Relaxed structures from a DFT study of these cases:
- tricarbonyl(cycloheptatriene)molybdenum adsorbed on a full inhibitor layer of acetylacetone (enol) (bound by Hacac → C5H7O2* + ½ H2; 3.3 per nm²) on bare Mo(110)
- the reaction [C5H7O2]* + Mo(cht)(CO)3 → [C5H7O2]Mo(cht)(CO)2* + CO (Mo(cht)(CO)3 = tricarbonyl(cycloheptatriene)molybdenum) at a full inhibitor layer of acetylacetone (enol) (bound by Hacac → C5H7O2* + ½ H2; 3.3 per nm²) on bare Mo(110)
- the reaction Mo(cht)(CO)3 → Mo(cht)(CO)2* + CO* (Mo(cht)(CO)3 = tricarbonyl(cycloheptatriene)molybdenum) at a full inhibitor layer of acetylacetone (enol) (bound by Hacac → C5H7O2* + ½ H2; 3.3 per nm²) on bare Mo(110)
- tricarbonyl(cycloheptatriene)molybdenum adsorbed on a full inhibitor layer of acetylacetone (enol) (bound by Hacac → C5H7O2* + ½ H2; 3.3 per nm²), less one molecule per cell, on bare Mo(110)
- the reaction Mo(cht)(CO)3 → Mo(cht)(CO)2* + CO* (Mo(cht)(CO)3 = tricarbonyl(cycloheptatriene)molybdenum) at a full inhibitor layer of acetylacetone (enol) (bound by Hacac → C5H7O2* + ½ H2; 3.3 per nm²), less one molecule per cell, on bare Mo(110)

They can include metastable forms and reference structures, such as a clean host or a free molecule. Learned potentials proposed many of the starting structures, and made any amorphous part.

A slab (C30H36Mo89O11), relaxed in r2SCAN+rVV10 with the first 44 atoms held:
166
Lattice="12.9631 0 0 -6.1003 11.8623 0 0 0 27.5" pbc="T T F"
Mo 6.482 0 6
Mo 9.15 0.539 6
Mo 11.819 1.078 6
Mo 1.525 1.618 6
Mo 4.194 2.157 6
Mo 6.863 2.696 6
Mo 9.532 3.235 6
Mo -0.762 3.774 6
Mo 1.906 4.314 6
Mo 4.575 4.853 6
Mo 7.244 5.392 6
Mo -3.05 5.931 6
Mo -0.381 6.47 6
Mo 2.288 7.01 6
Mo 4.957 7.549 6
Mo 7.625 8.088 6
Mo -2.669 8.627 6
Mo 0 9.166 6
Mo 2.669 9.706 6
Mo 5.338 10.245 6
Mo -4.957 10.784 6
Mo -2.288 11.323 6
Mo 0 0 8.223
Mo 2.669 0.539 8.223
Mo 5.338 1.078 8.223
Mo 8.007 1.618 8.223
Mo 10.676 2.157 8.223
Mo 0.381 2.696 8.223
Mo 3.05 3.235 8.223
Mo 5.719 3.774 8.223
Mo 8.388 4.314 8.223
Mo -1.906 4.853 8.223
Mo 0.763 5.392 8.223
Mo 3.431 5.931 8.223
Mo 6.1 6.47 8.223
Mo 8.769 7.01 8.223
Mo -1.525 7.549 8.223
Mo 1.144 8.088 8.223
Mo 3.813 8.627 8.223
Mo 6.482 9.166 8.223
Mo -3.813 9.706 8.223
Mo -1.144 10.245 8.223
Mo 1.525 10.784 8.223
Mo 4.194 11.323 8.223
Mo 9.134 0.515 10.439
Mo 11.806 1.063 10.437
Mo 1.525 1.621 10.45
Mo 6.831 2.669 10.371
Mo 9.509 3.26 10.408
Mo 1.891 4.349 10.387
Mo 2.311 7.009 10.435
Mo 7.676 8.064 10.428
Mo -2.651 8.597 10.418
Mo -0.001 9.197 10.445
Mo -2.298 11.341 10.409
Mo 0.382 11.851 10.446
Mo 4.192 2.158 10.487
Mo -0.758 3.784 10.478
Mo 4.576 4.857 10.523
Mo 7.243 5.394 10.473
Mo -3.017 5.933 10.49
Mo -0.372 6.47 10.536
Mo 4.99 7.54 10.486
Mo 2.686 9.723 10.461
Mo 5.358 10.238 10.463
Mo -4.958 10.787 10.494
Mo 8.241 4.241 12.544
Mo 0.041 0.057 12.612
Mo 5.258 1.128 12.585
Mo 7.999 1.644 12.567
Mo 10.635 2.075 12.554
Mo 0.326 2.823 12.6
Mo 2.837 3.267 12.599
Mo 1.333 8.175 12.646
Mo 3.843 8.661 12.601
Mo -3.768 9.704 12.569
Mo -1.142 10.23 12.562
Mo 2.584 0.592 12.684
Mo 5.779 3.71 12.748
Mo 0.715 5.505 12.685
Mo 3.379 5.909 12.727
Mo 6.143 6.552 12.683
Mo 8.913 6.993 12.75
Mo 6.57 9.042 12.722
Mo 4.18 11.348 12.704
Mo -1.448 7.696 12.824
Mo 1.579 10.861 12.773
Mo -2.018 4.765 12.885
O 5.891 10.78 14.039
C -0.089 9.11 14.072
O -1.451 3.032 14.181
O 9.182 5.125 14.162
O 5.046 2.317 14.287
O 4.932 6.242 14.283
O -0.209 6.443 14.327
O 0.031 10.481 14.275
O 1.463 0.204 14.369
C 3.739 4.259 14.436
O 2.839 11.492 14.432
C 5.123 4.852 14.541
C 9.304 2.055 14.608
C 3.739 2.787 14.579
C 2.638 8.201 14.556
C 7.966 9.681 14.575
C -4.057 10.815 14.565
C 8.415 0.904 14.706
C 10.759 1.915 14.666
C -1.451 5.83 14.717
C -2.488 6.933 14.737
O 3.798 8.64 14.696
C 9.127 6.399 14.809
C 6.518 9.762 14.769
H 8.873 2.967 15.017
H 3.018 4.749 15.091
H 8.345 8.855 15.164
H -2.311 7.76 15.428
H -2.16 11.415 15.447
Mo 0.992 7.782 15.52
H -0.481 0.987 15.551
C -3.002 10.751 15.648
H 6.616 0.219 15.693
H -2.599 9.738 15.689
C 7.418 0.94 15.832
C 11.434 1.19 15.778
C 3.116 2.275 15.846
H 6.878 4.555 15.806
H 3.005 1.203 15.868
H 6.976 1.933 15.898
C 5.794 4.586 15.876
H 7.259 6.6 15.89
H 10.922 0.252 15.982
H 2.123 2.714 15.953
H -0.494 4.357 15.982
C -1.313 5.077 16.021
C 8.328 6.529 16.068
C 5.961 9.469 16.131
H -2.233 4.528 16.234
H 4.942 9.835 16.206
H 5.47 3.625 16.267
H 5.946 8.397 16.329
H 2.109 10.264 16.354
C 1.654 6.168 16.471
H -0.338 10.16 16.5
H 5.501 5.362 16.593
H 8.648 7.43 16.594
H -3.429 10.997 16.63
H 11.387 1.812 16.681
H 3.714 2.588 16.711
H 8.522 5.686 16.741
H 7.926 0.723 16.781
H -1.126 5.774 16.846
C 1.644 9.437 16.878
H 6.575 9.96 16.895
H 3.438 8.329 16.954
C 0.234 9.384 16.994
O 1.998 5.24 17.071
H -1.53 8.306 17.314
C 2.414 8.316 17.314
C -0.466 8.292 17.534
C -0.138 7.465 18.687
C 2.359 7.73 18.717
H 3.082 6.909 18.783
H -0.998 6.976 19.137
C 1.057 7.244 19.247
H 2.76 8.51 19.38
H 1.106 6.605 20.122

A slab (C20H28Mo88O8), relaxed in r2SCAN+rVV10 with the first 44 atoms held:
144
Lattice="12.9631 0 0 -6.1003 11.8623 0 0 0 25" pbc="T T F"
Mo 6.482 0 6
Mo 9.15 0.539 6
Mo 11.819 1.078 6
Mo 1.525 1.618 6
Mo 4.194 2.157 6
Mo 6.863 2.696 6
Mo 9.532 3.235 6
Mo -0.762 3.774 6
Mo 1.906 4.314 6
Mo 4.575 4.853 6
Mo 7.244 5.392 6
Mo -3.05 5.931 6
Mo -0.381 6.47 6
Mo 2.288 7.01 6
Mo 4.957 7.549 6
Mo 7.625 8.088 6
Mo -2.669 8.627 6
Mo 0 9.166 6
Mo 2.669 9.706 6
Mo 5.338 10.245 6
Mo -4.957 10.784 6
Mo -2.288 11.323 6
Mo 0 0 8.223
Mo 2.669 0.539 8.223
Mo 5.338 1.078 8.223
Mo 8.007 1.618 8.223
Mo 10.676 2.157 8.223
Mo 0.381 2.696 8.223
Mo 3.05 3.235 8.223
Mo 5.719 3.774 8.223
Mo 8.388 4.314 8.223
Mo -1.906 4.853 8.223
Mo 0.763 5.392 8.223
Mo 3.431 5.931 8.223
Mo 6.1 6.47 8.223
Mo 8.769 7.01 8.223
Mo -1.525 7.549 8.223
Mo 1.144 8.088 8.223
Mo 3.813 8.627 8.223
Mo 6.482 9.166 8.223
Mo -3.813 9.706 8.223
Mo -1.144 10.245 8.223
Mo 1.525 10.784 8.223
Mo 4.194 11.323 8.223
Mo 9.138 0.524 10.434
Mo 11.809 1.064 10.435
Mo 6.84 2.678 10.388
Mo 9.519 3.268 10.426
Mo 1.891 4.325 10.389
Mo 7.653 8.067 10.438
Mo -2.674 8.618 10.418
Mo 0.392 11.853 10.444
Mo 1.532 1.605 10.457
Mo 4.212 2.161 10.49
Mo -0.763 3.762 10.454
Mo 4.564 4.857 10.508
Mo 7.253 5.403 10.483
Mo -3.034 5.934 10.485
Mo -0.391 6.452 10.477
Mo 2.272 7.012 10.455
Mo 4.96 7.541 10.47
Mo 0.015 9.181 10.456
Mo 2.685 9.716 10.481
Mo 5.362 10.249 10.453
Mo -4.961 10.789 10.509
Mo -2.285 11.317 10.464
Mo 3.75 8.578 12.541
Mo 0.054 0.033 12.642
Mo 5.271 1.066 12.643
Mo 8.016 1.638 12.563
Mo 10.654 2.072 12.574
Mo 0.343 2.803 12.598
Mo 2.845 3.248 12.638
Mo 8.277 4.262 12.587
Mo 0.754 5.451 12.612
Mo -1.52 7.68 12.612
Mo 1.17 8.168 12.612
Mo -3.801 9.667 12.648
Mo -1.12 10.314 12.581
Mo 2.626 0.605 12.68
Mo 5.822 3.731 12.746
Mo 3.407 5.875 12.692
Mo 6.104 6.541 12.676
Mo 6.489 9.04 12.661
Mo 1.564 10.757 12.694
Mo 4.195 11.327 12.671
Mo -1.891 4.776 12.843
Mo 8.911 7.014 12.797
O 0.06 6.855 13.987
O 5.795 10.795 14.03
O 9.389 5.169 14.147
O -1.479 3.051 14.24
O 5.133 2.367 14.273
O 4.835 6.288 14.283
O 2.791 11.458 14.341
O -4.617 11.812 14.312
C 3.699 4.236 14.512
C 5.059 4.897 14.539
C -1.103 6.046 14.52
C 9.274 2.027 14.629
C 3.807 2.759 14.588
C -2.256 7.018 14.639
C 8.383 0.868 14.669
C 10.734 1.92 14.69
C 6.253 9.688 14.736
C -4.223 10.51 14.687
C 9.381 6.432 14.828
C 7.665 9.548 14.841
H 8.821 2.928 15.046
H 2.975 4.657 15.222
H -2.064 7.888 15.275
H 4.27 9.072 15.257
H 7.944 8.663 15.396
H 6.595 0.06 15.541
H 12.461 0.967 15.548
H -2.256 10.947 15.491
H 0.194 4.754 15.68
H 6.887 4.809 15.714
C 5.274 9.106 15.701
C 7.37 0.794 15.776
H 3.373 1.015 15.762
C 11.414 1.169 15.785
C 3.259 2.091 15.816
C 5.815 4.691 15.839
C -0.654 5.429 15.825
C -3.199 10.486 15.798
H 6.889 1.759 15.926
H 2.197 2.313 15.928
H 10.899 0.227 15.97
H 5.554 8.087 15.965
H 7.642 6.563 16.131
H -2.986 9.456 16.081
H 5.641 3.686 16.218
H -1.474 4.844 16.246
C 8.724 6.464 16.177
H -0.372 6.212 16.54
H 5.458 5.41 16.588
H 5.211 9.713 16.612
H 7.864 0.493 16.708
H 11.373 1.77 16.702
H 3.791 2.452 16.707
H 8.963 5.554 16.741
H 9.119 7.307 16.746
H -3.58 11.005 16.687

A slab (C20H28Mo88O8), relaxed in r2SCAN+rVV10 with the first 44 atoms held:
144
Lattice="12.9631 0 0 -6.1003 11.8623 0 0 0 25" pbc="T T F"
Mo 6.482 0 6
Mo 9.15 0.539 6
Mo 11.819 1.078 6
Mo 1.525 1.618 6
Mo 4.194 2.157 6
Mo 6.863 2.696 6
Mo 9.532 3.235 6
Mo -0.762 3.774 6
Mo 1.906 4.314 6
Mo 4.575 4.853 6
Mo 7.244 5.392 6
Mo -3.05 5.931 6
Mo -0.381 6.47 6
Mo 2.288 7.01 6
Mo 4.957 7.549 6
Mo 7.625 8.088 6
Mo -2.669 8.627 6
Mo 0 9.166 6
Mo 2.669 9.706 6
Mo 5.338 10.245 6
Mo -4.957 10.784 6
Mo -2.288 11.323 6
Mo 0 0 8.223
Mo 2.669 0.539 8.223
Mo 5.338 1.078 8.223
Mo 8.007 1.618 8.223
Mo 10.676 2.157 8.223
Mo 0.381 2.696 8.223
Mo 3.05 3.235 8.223
Mo 5.719 3.774 8.223
Mo 8.388 4.314 8.223
Mo -1.906 4.853 8.223
Mo 0.763 5.392 8.223
Mo 3.431 5.931 8.223
Mo 6.1 6.47 8.223
Mo 8.769 7.01 8.223
Mo -1.525 7.549 8.223
Mo 1.144 8.088 8.223
Mo 3.813 8.627 8.223
Mo 6.482 9.166 8.223
Mo -3.813 9.706 8.223
Mo -1.144 10.245 8.223
Mo 1.525 10.784 8.223
Mo 4.194 11.323 8.223
Mo 9.155 0.517 10.422
Mo 11.816 1.071 10.437
Mo 6.863 2.673 10.429
Mo -0.75 3.767 10.442
Mo 1.895 4.338 10.386
Mo 7.631 8.07 10.416
Mo -2.691 8.634 10.389
Mo -2.268 11.323 10.449
Mo 1.555 1.608 10.46
Mo 4.216 2.157 10.502
Mo 9.523 3.267 10.45
Mo 4.583 4.856 10.511
Mo 7.256 5.387 10.454
Mo -3.038 5.943 10.488
Mo -0.389 6.485 10.5
Mo 2.271 7.008 10.462
Mo 4.967 7.544 10.461
Mo -0.008 9.165 10.475
Mo 2.673 9.703 10.487
Mo 5.36 10.252 10.453
Mo -4.96 10.806 10.499
Mo 0.402 11.856 10.46
Mo 3.734 8.595 12.545
Mo 0.01 0.074 12.617
Mo 10.692 2.116 12.572
Mo 0.4 2.79 12.578
Mo 2.901 3.262 12.646
Mo 8.36 4.301 12.61
Mo 3.47 5.888 12.646
Mo 8.824 6.948 12.644
Mo 6.517 9.075 12.646
Mo -3.804 9.743 12.585
Mo -1.129 10.326 12.604
Mo 1.471 10.758 12.63
Mo 2.609 0.569 12.736
Mo 5.266 1.087 12.656
Mo 8.058 1.612 12.652
Mo 5.894 3.762 12.738
Mo 0.751 5.455 12.669
Mo 6.13 6.522 12.685
Mo -1.604 7.72 12.654
Mo 1.148 8.12 12.697
Mo 4.194 11.316 12.668
Mo -1.696 4.842 12.772
O 9.688 5.448 14.082
O 5.789 10.878 14.062
O 2.651 11.856 14.13
O -1.39 3.134 14.191
O 5.161 2.456 14.27
O 4.817 6.455 14.27
O 0.837 6.626 14.323
O 1.417 0.203 14.39
C 3.772 4.366 14.483
C 5.113 5.076 14.521
C 9.314 2.307 14.628
C 3.858 2.898 14.617
C -0.419 5.984 14.619
C -2.916 6.708 14.649
C 7.785 9.686 14.615
C -4.187 10.774 14.596
C 8.357 1.206 14.74
C 10.761 2.083 14.691
C -1.484 7.019 14.709
C 6.332 9.75 14.682
H 8.924 3.246 15.039
H 3.035 4.819 15.16
H 8.141 8.826 15.161
H -1.262 7.803 15.442
H -2.267 11.301 15.444
H 4.476 9.13 15.537
H 6.608 0.351 15.614
H -0.535 1.063 15.576
H 0.496 4.336 15.706
H 8.159 6.934 15.703
H -2.765 9.653 15.735
C -3.133 10.676 15.676
C 11.39 1.311 15.802
C 5.86 4.938 15.829
H 6.813 5.465 15.794
C 5.532 9.208 15.819
C 7.417 1.035 15.883
H 3.356 1.225 15.879
C 3.328 2.308 15.89
C -0.239 5.129 15.858
C 9.233 6.946 15.898
H 10.838 0.388 15.983
H 2.291 2.61 16.039
H 6.06 3.889 16.045
H -1.183 4.663 16.142
H 5.875 8.208 16.083
H 6.977 1.993 16.157
H -3.464 7.882 16.384
H 5.254 5.356 16.645
H 9.456 6.135 16.603
H 11.363 1.911 16.72
H 3.924 2.664 16.741
H 0.098 5.774 16.679
H 5.609 9.856 16.702
H -3.538 10.966 16.655
H 7.947 0.631 16.755
